Relaxed crystal structures

CsH (Fd-3m), relaxed in r2SCAN:
{"group": "Fd-3m", "origin": 1, "cell": {"a": 7.964}, "sites": [["Cs", "8a", 0, 0, 0], ["H", "8b", 0.5, 0.5, 0.5]]}

CsH (I41/amd), relaxed in r2SCAN:
{"group": "I4_1/amd", "origin": 1, "cell": {"a": 4.343, "c": 13.571}, "sites": [["Cs", "4a", 0, 0, 0], ["H", "4b", 0, 0, 0.5]]}

CsH (Pm-3m), relaxed in HSE06:
{"group": "Pm-3m", "cell": {"a": 3.832}, "sites": [["Cs", "1a", 0, 0, 0], ["H", "1b", 0.5, 0.5, 0.5]]}
